Relaxed point defects in InSiO3 (P-31m)

Each is one defect in a periodic cell, named by the atoms that it adds and removes. Nearby atoms may have rearranged, and its site needn't be the most stable one. Unless it was free, the lattice is the bulk crystal's, which may come from another functional.

One Si vacancy (In16O48Si15, charge -1, atomic moments summing to 2.6 μB), loosely relaxed in r2SCAN:
79
Lattice="-4.7497 -8.2267 0 -9.4993 0 0 0 0 -13.6536" pbc="T T T"
Si -2.351 -1.376 -13.652
Si -11.862 -6.868 -13.646
Si -9.497 -2.741 -13.65
O -10.371 -6.689 -12.677
O -8.068 -5.659 -12.693
O -10.104 -4.104 -12.673
O -8.012 -2.589 -12.675
O -3.24 -2.527 -12.696
O -10.375 -1.535 -12.67
O -5.641 -1.526 -12.68
O -7.683 -0.046 -12.684
O -2.983 -0.012 -12.676
O -5.857 -6.646 -12.553
O -12.696 -5.857 -12.551
O -5.21 -3.95 -12.57
In -4.725 -8.111 -11.665
In -7.033 -4.192 -11.667
In -2.482 -4.153 -11.668
In -4.751 0 -11.588
In -4.747 -8.219 -8.923
In -7.116 -4.118 -8.924
In -2.378 -4.115 -8.921
In -4.748 0 -8.885
O -11.299 -8.226 -7.804
O -13.349 -6.67 -7.805
O -8.596 -6.667 -7.805
O -10.973 -5.667 -7.81
O -6.223 -5.669 -7.806
O -8.914 -4.111 -7.81
O -4.17 -4.114 -7.807
O -10.973 -2.56 -7.809
O -6.226 -2.557 -7.812
O -8.602 -1.552 -7.809
O -3.847 -1.56 -7.805
O -1.792 -0.001 -7.81
Si -11.875 -6.853 -6.827
Si -7.118 -6.853 -6.827
Si -9.496 -5.48 -6.829
Si -4.747 -5.484 -6.826
Si -9.495 -2.741 -6.829
Si -4.748 -2.747 -6.828
Si -7.126 -1.373 -6.828
Si -2.369 -1.373 -6.828
O -10.397 -6.666 -5.851
O -5.648 -1.56 -5.851
O -2.946 0 -5.85
O -5.645 -6.671 -5.847
O -12.77 -5.668 -5.846
O -8.02 -5.668 -5.845
O -10.076 -4.112 -5.848
O -5.326 -4.114 -5.848
O -8.019 -2.561 -5.848
O -3.269 -2.558 -5.845
O -10.393 -1.555 -5.847
O -7.701 -0.001 -5.844
In -4.748 0 -4.772
In -4.748 -8.223 -4.734
In -11.874 -4.115 -4.737
In -7.118 -4.115 -4.733
In -4.753 -0.001 -2.066
In -4.766 -8.138 -1.993
In -2.44 -4.167 -1.99
In -7.037 -4.146 -1.991
O -13.166 -6.676 -1.072
O -6.319 -5.835 -1.082
O -4.268 -3.952 -1.091
O -8.635 -6.687 -0.979
O -10.95 -5.66 -0.957
O -8.91 -4.107 -0.985
O -10.973 -2.566 -0.984
O -6.245 -2.53 -0.967
O -8.611 -1.545 -0.979
O -3.848 -1.519 -0.977
O -6.518 -0.016 -0.974
O -1.803 -0.028 -0.958
Si -7.145 -6.859 -0.002
Si -9.506 -5.461 0
Si -4.742 -2.725 -0.005
Si -7.14 -1.389 0.001

One Si vacancy (In16O48Si15, charge -3, atomic moments summing to 0.9 μB), loosely relaxed in r2SCAN:
79
Lattice="-4.7497 -8.2267 0 -9.4993 0 0 0 0 -13.6536" pbc="T T T"
Si -9.596 -5.464 -13.652
Si -11.938 -6.926 -13.629
Si -7.153 -6.76 -13.625
Si -4.649 -2.767 -13.646
Si -9.495 -2.741 -13.61
Si -7.091 -1.466 -13.649
O -7.752 -8.199 -12.714
O -10.405 -6.721 -12.708
O -8.191 -5.632 -12.682
O -10.231 -4.085 -12.694
O -7.963 -2.706 -12.692
O -3.152 -2.443 -12.698
O -5.593 -1.537 -12.713
O -10.297 -1.437 -12.691
O -7.653 -0.16 -12.683
O -12.735 -6.073 -12.353
O -4.988 -3.874 -12.357
O -6.027 -6.5 -12.337
In -4.668 -7.862 -11.742
In -6.847 -4.38 -11.746
In -2.725 -4.22 -11.737
In -9.5 -8.222 -11.642
In -14.236 -8.207 -8.99
In -7.109 -4.131 -8.988
In -2.396 -4.114 -8.996
In -9.499 -8.226 -8.918
O -11.295 -8.222 -7.814
O -8.598 -6.672 -7.814
O -3.851 -6.669 -7.793
O -10.978 -5.658 -7.818
O -6.223 -5.668 -7.794
O -8.906 -4.112 -7.826
O -4.169 -4.114 -7.795
O -6.231 -2.562 -7.817
O -1.483 -2.57 -7.825
O -3.853 -1.556 -7.815
O -8.607 -1.543 -7.822
O -1.786 -0.001 -7.816
Si -9.498 -2.742 -6.858
Si -7.113 -6.856 -6.835
Si -11.877 -6.845 -6.834
Si -9.496 -5.477 -6.848
Si -4.748 -5.484 -6.821
Si -4.754 -2.749 -6.834
Si -7.129 -1.372 -6.846
Si -2.369 -1.376 -6.848
O -10.395 -6.667 -5.861
O -8.024 -5.672 -5.855
O -10.072 -4.111 -5.866
O -8.027 -2.552 -5.865
O -3.272 -2.556 -5.856
O -10.398 -1.563 -5.865
O -5.649 -1.555 -5.86
O -7.699 0 -5.853
O -2.95 -0.003 -5.861
O -5.644 -6.677 -5.838
O -12.766 -5.662 -5.838
O -5.332 -4.112 -5.838
In -9.498 -8.226 -4.756
In -11.855 -4.103 -4.722
In -7.139 -4.102 -4.735
In -9.5 -0.019 -4.731
In -9.495 -8.226 -2.033
In -7.142 -4.136 -1.973
In -2.379 -4.079 -1.986
In -9.477 -0.016 -1.982
O -13.233 -6.794 -1.034
O -8.678 -6.656 -0.996
O -6.385 -5.701 -1.017
O -9.023 -4.118 -1.008
O -4.13 -3.977 -1.034
O -1.425 -2.461 -1.013
O -8.541 -1.638 -1.005
O -3.794 -1.504 -1.008
O -6.517 -0.068 -0.99
O -6.514 -8.155 -0.936
O -11.051 -5.674 -0.937
O -6.179 -2.611 -0.944
Si -2.309 -1.295 -0.001

One O vacancy (In16O47Si16, charge +2), loosely relaxed in r2SCAN:
79
Lattice="-4.7497 -8.2267 0 -9.4993 0 0 0 0 -13.6536" pbc="T T T"
Si -9.402 -5.444 -13.64
Si -4.653 -2.778 -13.64
O -5.604 -6.668 -12.711
O -10.387 -6.622 -12.683
O -12.712 -5.742 -12.671
O -7.953 -5.658 -12.667
O -10.027 -4.095 -12.688
O -5.275 -4.128 -12.687
O -3.203 -2.565 -12.668
O -7.964 -2.481 -12.672
O -10.353 -1.555 -12.71
O -5.637 -1.602 -12.681
O -7.571 -8.225 -12.562
In -9.49 -8.225 -11.595
In -11.814 -4.137 -11.554
In -7.063 -4.085 -11.554
In -5.528 -8.225 -11.369
In -7.15 -4.107 -8.859
In -2.401 -4.117 -8.858
In -4.78 0.001 -8.867
In -0.052 0.001 -8.774
O -11.33 -8.226 -7.814
O -6.612 -8.226 -7.782
O -8.633 -6.671 -7.802
O -3.872 -6.657 -7.827
O -11 -5.679 -7.807
O -6.257 -5.68 -7.811
O -8.957 -4.114 -7.819
O -4.208 -4.111 -7.819
O -6.251 -2.546 -7.807
O -1.508 -2.545 -7.812
O -8.621 -1.569 -7.826
O -3.883 -1.554 -7.802
Si -11.9 -6.855 -6.831
Si -7.165 -6.855 -6.811
Si -9.529 -5.485 -6.833
Si -4.784 -5.48 -6.835
Si -9.534 -2.745 -6.835
Si -4.78 -2.741 -6.832
Si -7.15 -1.37 -6.83
Si -2.415 -1.371 -6.811
O -5.679 -6.667 -5.851
O -3.312 -5.682 -5.859
O -10.098 -4.114 -5.857
O -5.348 -4.113 -5.857
O -8.062 -2.543 -5.859
O -0.929 -1.558 -5.85
O -7.736 0.001 -5.861
O -10.435 -6.663 -5.838
O -8.06 -5.673 -5.848
O -3.31 -2.553 -5.849
O -5.686 -1.563 -5.838
O -2.986 0 -5.81
In -7.156 -4.102 -4.83
In -2.406 -4.123 -4.83
In -4.806 0.001 -4.783
In -0.032 0.001 -4.787
In -7.091 -4.183 -2.159
In -2.341 -4.04 -2.159
In -4.752 -8.225 -2.089
In -9.497 -8.225 -2.049
O -10.866 -5.619 -1.072
O -6.117 -2.606 -1.073
O -6.537 -8.224 -0.971
O -13.284 -6.675 -0.987
O -6.167 -5.675 -1.013
O -8.816 -4.089 -0.956
O -4.066 -4.133 -0.956
O -10.918 -2.547 -1.015
O -8.533 -1.547 -0.987
O -8.57 -6.689 -0.942
O -3.821 -1.533 -0.941
O -11.388 -8.226 -0.65
Si -11.776 -6.646 -0.125
Si -7.026 -1.578 -0.126
Si -7.071 -6.829 -0.03
Si -4.707 -5.493 -0.013
Si -9.458 -2.729 -0.013
Si -2.322 -1.393 -0.03

One O vacancy (In16O47Si16, charge +1, atomic moments summing to 0.5 μB), loosely relaxed in r2SCAN:
79
Lattice="-4.7497 -8.2267 0 -9.4993 0 0 0 0 -13.6536" pbc="T T T"
Si -4.799 -5.536 -13.641
Si -9.548 -2.695 -13.643
O -5.718 -6.716 -12.717
O -10.456 -6.619 -12.697
O -12.793 -5.746 -12.663
O -8.043 -5.654 -12.695
O -10.106 -4.081 -12.688
O -5.354 -4.15 -12.688
O -3.292 -2.576 -12.697
O -8.044 -2.483 -12.663
O -5.706 -1.612 -12.698
O -0.966 -1.515 -12.72
O -3.036 -0.002 -12.742
In -7.145 -4.104 -11.572
In -2.397 -4.124 -11.569
In -4.833 -0.003 -11.583
In -1.203 -0.007 -11.201
In -14.077 -8.219 -8.897
In -9.458 -8.224 -8.886
In -11.82 -4.109 -8.85
In -7.069 -4.109 -8.849
O -11.253 -8.222 -7.786
O -8.541 -6.68 -7.814
O -13.287 -6.649 -7.774
O -10.915 -5.672 -7.8
O -6.167 -5.664 -7.793
O -8.87 -4.114 -7.803
O -4.121 -4.103 -7.802
O -10.917 -2.555 -7.793
O -6.165 -2.545 -7.801
O -8.538 -1.567 -7.777
O -3.791 -1.539 -7.813
O -6.443 -8.222 -7.746
Si -7.059 -6.864 -6.825
Si -11.821 -6.849 -6.809
Si -9.439 -5.491 -6.832
Si -4.694 -5.475 -6.814
Si -9.443 -2.743 -6.816
Si -4.69 -2.728 -6.831
Si -7.072 -1.368 -6.811
Si -2.309 -1.354 -6.825
O -7.977 -5.686 -5.854
O -3.227 -2.533 -5.853
O -12.39 -8.223 -5.818
O -7.647 -8.223 -5.813
O -10.347 -6.659 -5.837
O -5.602 -6.637 -5.815
O -12.718 -5.666 -5.826
O -10.005 -4.12 -5.84
O -5.256 -4.098 -5.839
O -7.968 -2.553 -5.829
O -10.35 -1.582 -5.815
O -5.598 -1.559 -5.837
In -14.207 -8.223 -4.795
In -9.465 -8.223 -4.797
In -11.816 -4.09 -4.827
In -7.068 -4.129 -4.829
In -7.182 -4.203 -2.142
In -2.433 -4.028 -2.144
In -0.055 -0.002 -2.094
In -4.788 -0.001 -2.039
O -10.965 -5.606 -1.068
O -6.215 -2.624 -1.069
O -1.885 -0.001 -1.058
O -13.359 -6.696 -0.971
O -8.647 -6.633 -1.006
O -6.238 -5.691 -1.024
O -4.16 -4.164 -0.961
O -8.91 -4.067 -0.96
O -1.489 -2.538 -1.026
O -3.898 -1.597 -1.008
O -8.608 -1.534 -0.973
O -6.697 -0.002 -0.655
Si -7.161 -6.842 -0.064
Si -11.853 -6.649 -0.118
Si -7.103 -1.581 -0.119
Si -2.411 -1.388 -0.067
Si -9.489 -5.426 -0.003
Si -4.739 -2.805 -0.004

One interstitial In atom (In17O48Si16, charge +1), loosely relaxed in r2SCAN:
81
Lattice="-4.7497 -8.2267 0 -9.4993 0 0 0 0 -13.6536" pbc="T T T"
Si -11.874 -6.855 -13.642
Si -9.487 -5.498 -13.647
Si -4.744 -5.467 -13.644
Si -7.141 -1.374 -13.644
O -5.639 -6.655 -12.672
O -8.017 -5.681 -12.676
O -10.064 -4.129 -12.675
O -5.323 -4.104 -12.674
O -8.033 -2.559 -12.677
O -3.304 -2.506 -12.685
O -10.425 -1.612 -12.69
O -5.665 -1.556 -12.67
O -2.891 0.001 -12.687
O -12.488 -8.22 -12.648
O -10.387 -6.703 -12.648
O -12.748 -5.642 -12.647
In -7.126 -4.114 -11.603
In -2.353 -3.992 -11.624
In -4.652 -0.067 -11.618
In -0.116 -0.053 -11.621
In -11.898 -6.87 -10.171
In -7.125 -4.115 -8.884
In -2.387 -3.972 -8.863
In -0.119 -0.097 -8.871
In -4.614 -0.05 -8.87
O -11.256 -8.217 -7.845
O -6.616 -8.224 -7.796
O -13.362 -6.714 -7.844
O -8.609 -6.652 -7.809
O -6.232 -5.68 -7.811
O -11.003 -5.645 -7.844
O -8.928 -4.103 -7.81
O -4.18 -4.131 -7.815
O -6.214 -2.558 -7.813
O -10.939 -2.497 -7.797
O -8.58 -1.558 -7.811
O -3.82 -1.614 -7.8
Si -11.874 -6.858 -6.837
Si -7.141 -6.844 -6.809
Si -9.504 -5.466 -6.84
Si -4.762 -5.499 -6.844
Si -4.749 -2.764 -6.815
Si -9.48 -2.732 -6.81
Si -7.105 -1.377 -6.843
Si -2.375 -1.371 -6.773
O -5.65 -6.684 -5.86
O -10.41 -6.645 -5.874
O -3.29 -5.696 -5.875
O -10.088 -4.104 -5.861
O -5.634 -1.555 -5.862
O -7.673 -0.004 -5.874
O -8.032 -5.664 -5.846
O -5.325 -4.125 -5.85
O -8.012 -2.553 -5.847
O -3.262 -2.579 -5.834
O -10.384 -1.535 -5.831
O -2.977 0.001 -5.83
In -14.21 -8.209 -4.761
In -9.535 -8.204 -4.766
In -11.879 -4.157 -4.769
In -7.121 -4.113 -4.764
In -14.214 -8.204 -2.067
In -9.536 -8.211 -2.064
In -11.873 -4.154 -2.063
In -7.121 -4.112 -2.064
O -8.596 -6.684 -0.973
O -3.84 -6.646 -0.959
O -10.96 -5.692 -0.96
O -6.216 -5.665 -0.983
O -8.921 -4.125 -0.987
O -4.166 -4.103 -0.973
O -10.986 -2.578 -1
O -6.233 -2.55 -0.982
O -8.611 -1.556 -0.975
O -3.863 -1.536 -0.995
O -6.572 -0.002 -0.958
O -1.773 0.001 -0.998
Si -2.374 -1.372 -0.053
Si -7.107 -6.847 -0.019
Si -9.498 -2.762 -0.022
Si -4.765 -2.732 -0.016

One interstitial In atom (In17O48Si16, charge +3), loosely relaxed in r2SCAN:
81
Lattice="-4.7497 -8.2267 0 -9.4993 0 0 0 0 -13.6536" pbc="T T T"
Si -9.485 -2.743 -13.651
Si -2.376 -1.374 -13.65
Si -11.876 -6.858 -13.645
Si -7.134 -6.844 -13.649
Si -9.492 -5.477 -13.645
Si -4.763 -5.484 -13.646
Si -4.758 -2.759 -13.649
Si -7.123 -1.384 -13.645
O -8.03 -5.675 -12.667
O -5.322 -4.12 -12.669
O -8.025 -2.552 -12.669
O -10.423 -6.635 -12.612
O -5.669 -6.649 -12.649
O -12.793 -5.709 -12.613
O -10.047 -4.109 -12.648
O -3.289 -2.536 -12.635
O -5.662 -1.589 -12.644
O -0.913 -1.582 -12.637
O -7.663 0 -12.611
O -2.924 -0.001 -12.632
In -11.865 -4.106 -11.696
In -4.747 -0.016 -11.695
In -0.017 0.001 -11.689
In -7.125 -4.114 -11.606
In -11.865 -6.851 -9.698
In -7.121 -4.113 -8.927
In -2.426 -3.943 -8.856
In -0.119 -0.131 -8.861
In -4.574 -0.041 -8.858
O -11.291 -8.182 -7.93
O -6.631 -8.222 -7.87
O -13.312 -6.692 -7.932
O -11.01 -5.688 -7.929
O -10.924 -2.481 -7.875
O -3.809 -1.635 -7.872
O -8.595 -6.636 -7.837
O -6.223 -5.672 -7.827
O -8.922 -4.113 -7.828
O -4.204 -4.126 -7.838
O -6.223 -2.553 -7.827
O -8.572 -1.576 -7.835
Si -11.872 -6.855 -6.782
Si -7.123 -6.833 -6.837
Si -9.469 -5.465 -6.849
Si -4.779 -5.47 -6.849
Si -9.476 -2.753 -6.837
Si -4.767 -2.752 -6.836
Si -7.121 -1.403 -6.849
Si -2.374 -1.37 -6.81
O -7.716 -8.225 -5.89
O -10.395 -6.653 -5.911
O -5.616 -6.709 -5.912
O -8.016 -5.667 -5.857
O -3.287 -5.678 -5.913
O -10.123 -4.121 -5.912
O -5.33 -4.11 -5.857
O -8.021 -2.561 -5.857
O -3.264 -2.572 -5.891
O -10.387 -1.545 -5.891
O -5.628 -1.509 -5.912
O -7.687 -0.008 -5.912
In -9.495 -8.208 -4.759
In -2.39 -4.12 -4.761
In -9.485 -0.013 -4.759
In -7.122 -4.113 -4.746
In -4.757 -8.219 -2.044
In -11.865 -4.118 -2.038
In -7.124 -4.114 -2.039
In -4.758 -0.011 -2.04
O -8.621 -6.687 -0.952
O -6.227 -5.678 -0.977
O -8.929 -4.112 -0.976
O -4.151 -4.123 -0.954
O -6.221 -2.553 -0.976
O -8.606 -1.535 -0.955
O -11.287 -8.225 -0.935
O -13.355 -6.683 -0.938
O -10.984 -5.664 -0.936
O -10.976 -2.56 -0.949
O -3.855 -1.557 -0.946
O -1.799 -0.001 -0.948

One interstitial In atom (In17O48Si16, charge -1, atomic moments summing to 0.8 μB), loosely relaxed in r2SCAN:
81
Lattice="-4.7497 -8.2267 0 -9.4993 0 0 0 0 -13.6536" pbc="T T T"
O -10.389 -6.696 -12.752
O -3.316 -2.481 -12.752
O -12.535 -8.176 -12.75
O -7.7 -8.178 -12.749
O -5.648 -6.623 -12.71
O -8.03 -5.625 -12.716
O -3.246 -5.573 -12.736
O -10.107 -4.09 -12.722
O -5.349 -4.059 -12.714
O -8.049 -2.525 -12.709
O -5.683 -1.503 -12.732
O -0.931 -1.537 -12.744
In -4.855 -8.213 -11.583
In -7.141 -4.072 -11.61
In -2.379 -3.937 -11.584
In -4.698 -0.046 -11.578
In -11.805 -6.823 -10.243
In -7.108 -4.154 -8.872
In -2.392 -4.062 -8.908
In -4.602 -0.092 -8.904
In -0.064 -0.111 -8.899
O -8.604 -6.713 -7.757
O -6.221 -5.716 -7.777
O -4.15 -4.177 -7.758
O -8.898 -4.148 -7.768
O -6.198 -2.61 -7.77
O -8.569 -1.586 -7.773
O -13.357 -6.777 -7.74
O -11.001 -5.657 -7.729
O -10.943 -2.586 -7.736
O -3.817 -1.636 -7.73
O -6.455 -0.031 -7.748
O -1.811 -0.046 -7.737
Si -11.855 -6.9 -6.782
Si -7.127 -6.9 -6.782
Si -9.493 -5.513 -6.796
Si -4.741 -5.548 -6.799
Si -9.469 -2.773 -6.785
Si -4.724 -2.807 -6.776
Si -7.083 -1.411 -6.806
Si -2.356 -1.421 -6.749
O -10.396 -6.674 -5.793
O -5.657 -6.703 -5.807
O -12.786 -5.75 -5.791
O -8.016 -5.716 -5.809
O -5.309 -4.17 -5.808
O -10.032 -4.141 -5.794
O -7.999 -2.584 -5.819
O -3.25 -2.613 -5.775
O -10.369 -1.59 -5.785
O -5.627 -1.628 -5.799
O -7.644 -0.054 -5.801
O -2.941 -0.047 -5.778
In -11.849 -4.195 -4.765
In -7.115 -4.15 -4.761
In -9.455 -0.015 -4.757
In -4.762 -0.035 -4.764
In -9.541 -8.158 -2.067
In -4.732 -8.177 -2.072
In -7.147 -4.083 -2.072
In -2.401 -4.103 -2.066
O -3.876 -1.505 -1.056
O -11.359 -8.193 -1.044
O -6.552 -8.18 -1.045
O -8.592 -6.611 -1.035
O -3.859 -6.588 -1.031
O -10.967 -5.661 -1.034
O -6.228 -5.629 -1.01
O -8.95 -4.08 -1.018
O -4.212 -4.055 -1.031
O -6.255 -2.509 -1.026
O -1.501 -2.521 -1.049
O -8.623 -1.545 -1.026
Si -4.782 -2.684 -0.057
Si -2.397 -1.324 -0.079
Si -11.892 -6.814 -0.05
Si -7.125 -6.809 -0.044
Si -9.511 -5.461 -0.031
Si -4.753 -5.424 -0.024
Si -9.529 -2.717 -0.046
Si -7.164 -1.328 -0.037

One interstitial In atom (In17O48Si16, charge +2, atomic moments summing to 0.7 μB), loosely relaxed in r2SCAN:
81
Lattice="-4.7497 -8.2267 0 -9.4993 0 0 0 0 -13.6536" pbc="T T T"
Si -9.49 -5.487 -13.65
Si -11.873 -6.856 -13.644
Si -4.751 -5.477 -13.65
Si -7.129 -1.377 -13.649
O -5.653 -6.654 -12.664
O -8.023 -5.677 -12.674
O -10.058 -4.117 -12.664
O -5.32 -4.112 -12.674
O -8.026 -2.553 -12.675
O -3.289 -2.531 -12.666
O -10.412 -1.586 -12.667
O -5.658 -1.571 -12.662
O -2.919 0 -12.665
O -10.402 -6.664 -12.641
O -12.773 -5.677 -12.642
O -7.694 0.001 -12.641
In -2.367 -4.076 -11.663
In -4.718 -0.023 -11.662
In -0.037 -0.016 -11.663
In -7.124 -4.113 -11.613
In -11.884 -6.862 -9.728
In -7.124 -4.113 -8.913
In -2.42 -3.919 -8.886
In -4.556 -0.055 -8.885
In -0.148 -0.146 -8.887
O -11.268 -8.19 -7.896
O -13.334 -6.715 -7.895
O -11.023 -5.665 -7.896
O -6.632 -8.224 -7.832
O -8.607 -6.645 -7.821
O -6.23 -5.676 -7.821
O -8.926 -4.108 -7.822
O -4.19 -4.131 -7.825
O -6.22 -2.557 -7.822
O -10.931 -2.484 -7.834
O -8.576 -1.565 -7.821
O -3.811 -1.631 -7.834
Si -11.875 -6.857 -6.789
Si -7.135 -6.838 -6.823
Si -9.487 -5.465 -6.848
Si -4.774 -5.484 -6.85
Si -4.76 -2.76 -6.825
Si -9.479 -2.744 -6.823
Si -7.113 -1.393 -6.849
Si -2.376 -1.371 -6.783
O -7.722 -8.225 -5.856
O -5.632 -6.699 -5.892
O -10.405 -6.645 -5.892
O -8.026 -5.665 -5.852
O -3.293 -5.688 -5.892
O -10.112 -4.115 -5.893
O -5.329 -4.119 -5.855
O -8.018 -2.557 -5.853
O -3.266 -2.576 -5.859
O -10.387 -1.542 -5.857
O -5.631 -1.529 -5.892
O -7.677 -0.008 -5.891
In -9.514 -8.208 -4.756
In -11.885 -4.135 -4.758
In -7.123 -4.114 -4.757
In -9.478 0.001 -4.758
In -14.237 -8.213 -2.047
In -9.516 -8.226 -2.048
In -11.866 -4.131 -2.047
In -7.122 -4.113 -2.04
O -11.301 -8.226 -0.955
O -13.345 -6.665 -0.956
O -8.605 -6.681 -0.971
O -10.972 -5.676 -0.956
O -6.22 -5.674 -0.981
O -8.926 -4.116 -0.982
O -4.16 -4.113 -0.971
O -10.978 -2.564 -0.978
O -6.223 -2.55 -0.981
O -3.854 -1.551 -0.976
O -8.605 -1.548 -0.971
O -1.789 0 -0.977
Si -7.122 -6.848 -0.008
Si -9.491 -2.749 -0.009
Si -4.756 -2.746 -0.007
Si -2.374 -1.372 -0.021

One interstitial Si atom (In16O48Si17, charge +2), loosely relaxed in r2SCAN:
81
Lattice="-4.7497 -8.2267 0 -9.4993 0 0 0 0 -13.6536" pbc="T T T"
O -10.398 -6.665 -12.686
O -5.647 -6.662 -12.683
O -8.022 -5.678 -12.689
O -3.275 -5.671 -12.684
O -10.069 -4.118 -12.685
O -5.319 -4.109 -12.687
O -8.029 -2.552 -12.689
O -3.282 -2.54 -12.701
O -10.407 -1.574 -12.702
O -5.654 -1.56 -12.684
O -7.698 -0.001 -12.685
O -2.932 0 -12.703
In -9.486 -8.225 -11.677
In -2.378 -4.102 -11.672
In -0.006 -0.011 -11.674
In -7.125 -4.112 -11.644
Si -11.885 -6.86 -9.041
In -2.481 -3.835 -9.005
In -0.193 -0.245 -9.003
In -4.454 -0.045 -8.994
In -7.125 -4.115 -8.939
O -11.261 -8.103 -7.922
O -13.269 -6.766 -7.915
O -11.104 -5.699 -7.927
O -8.611 -6.654 -7.802
O -6.213 -5.671 -7.821
O -8.931 -4.124 -7.824
O -4.178 -4.132 -7.805
O -6.231 -2.547 -7.823
O -1.441 -2.496 -7.831
O -8.582 -1.556 -7.801
O -3.816 -1.619 -7.831
O -1.868 0 -7.83
Si -7.117 -6.846 -6.83
Si -9.439 -5.467 -6.821
Si -4.793 -5.444 -6.822
Si -9.494 -2.755 -6.831
Si -4.762 -2.744 -6.833
Si -7.139 -1.436 -6.82
Si -2.375 -1.371 -6.79
Si -11.874 -6.859 -6.607
O -5.608 -6.698 -5.905
O -10.385 -6.633 -5.857
O -3.311 -5.681 -5.853
O -10.124 -4.136 -5.909
O -3.28 -2.558 -5.852
O -5.644 -1.512 -5.907
O -7.672 -0.033 -5.853
O -7.698 -8.222 -5.848
O -7.998 -5.664 -5.844
O -5.343 -4.098 -5.846
O -8.029 -2.585 -5.845
O -10.395 -1.565 -5.848
In -7.121 -4.117 -4.705
In -2.379 -4.078 -4.73
In -4.718 -0.02 -4.732
In -0.031 -0.021 -4.732
In -14.236 -8.221 -2.027
In -9.508 -8.219 -2.029
In -11.876 -4.126 -2.031
In -7.121 -4.112 -2.032
O -11.307 -8.225 -0.992
O -6.547 -8.224 -1.007
O -8.594 -6.662 -0.999
O -3.845 -6.66 -0.991
O -10.969 -5.679 -0.992
O -6.218 -5.674 -0.993
O -8.927 -4.115 -0.996
O -4.18 -4.111 -0.997
O -10.973 -2.557 -1.008
O -6.224 -2.548 -0.994
O -8.596 -1.565 -0.998
O -3.851 -1.558 -1.008
Si -11.873 -6.855 -0.009
Si -7.119 -6.854 -0.021
Si -9.494 -5.486 -0.015
Si -4.749 -5.479 -0.012
Si -9.499 -2.747 -0.022
Si -4.752 -2.738 -0.02
Si -7.127 -1.373 -0.014
Si -2.374 -1.371 -0.034

One interstitial Si atom (In16O48Si17, charge +4), loosely relaxed in r2SCAN:
81
Lattice="-4.7497 -8.2267 0 -9.4993 0 0 0 0 -13.6536" pbc="T T T"
Si -4.745 -5.393 -13.652
Si -4.745 -8.083 -13.645
Si -7.162 -6.729 -13.62
Si -2.457 -1.303 -13.633
O -3.255 -5.589 -12.76
O -12.702 -8.2 -12.712
O -7.709 -8.145 -12.747
O -5.539 -6.817 -12.73
O -10.418 -6.584 -12.672
O -10.116 -4.002 -12.689
O -3.231 -2.499 -12.693
O -0.775 -1.309 -12.736
O -8.021 -5.602 -12.626
O -5.29 -4.066 -12.647
O -8.036 -2.454 -12.616
O -5.647 -1.468 -12.648
In -9.449 -8.109 -11.523
In -7.045 -4.113 -11.508
In -2.428 -4.115 -11.519
In -8.848 -1.086 -11.032
In -9.507 -8.163 -8.838
In -7.12 -4.061 -8.793
In -2.384 -4.062 -8.838
In -4.76 -8.167 -8.698
O -11.313 -8.174 -7.798
O -6.589 -8.162 -7.83
O -8.607 -6.599 -7.811
O -3.843 -6.593 -7.81
O -10.974 -5.618 -7.808
O -6.219 -5.633 -7.81
O -8.931 -4.057 -7.805
O -4.187 -4.055 -7.812
O -6.227 -2.492 -7.796
O -1.47 -2.492 -7.845
O -8.582 -1.523 -7.764
O -3.861 -1.509 -7.819
Si -2.397 -1.331 -6.853
Si -11.852 -6.79 -6.828
Si -7.155 -6.789 -6.827
Si -9.503 -5.427 -6.826
Si -4.754 -5.404 -6.828
Si -9.503 -2.702 -6.826
Si -4.753 -2.684 -6.828
Si -7.112 -1.33 -6.801
O -7.693 -8.174 -5.858
O -3.281 -2.495 -5.859
O -0.927 -1.525 -5.887
O -12.418 -8.163 -5.826
O -10.401 -6.599 -5.844
O -5.665 -6.593 -5.847
O -8.031 -5.617 -5.844
O -3.288 -5.632 -5.846
O -10.075 -4.058 -5.848
O -5.32 -4.055 -5.844
O -8.036 -2.492 -5.806
O -5.647 -1.509 -5.837
In -4.749 -8.167 -4.96
In -2.387 -4.061 -4.851
In -9.499 -8.163 -4.825
In -7.122 -4.061 -4.813
In -0.631 -1.074 -2.612
In -2.442 -4.107 -2.155
In -9.543 -8.111 -2.12
In -7.062 -4.116 -2.133
O -8.572 -6.586 -0.98
O -10.968 -5.599 -1.029
O -4.196 -4.066 -1.002
O -8.874 -4.004 -0.962
O -6.258 -2.499 -0.962
O -1.454 -2.452 -1.034
O -3.841 -1.469 -1.004
O -6.29 -8.194 -0.939
O -11.284 -8.144 -0.903
O -3.951 -6.819 -0.916
O -6.233 -5.59 -0.894
O -8.712 -1.317 -0.915
Si -11.827 -6.726 -0.036
Si -9.495 -5.407 0.001
Si -9.494 -2.737 0
Si -4.746 -2.678 0.001
Si -7.032 -1.304 -0.02
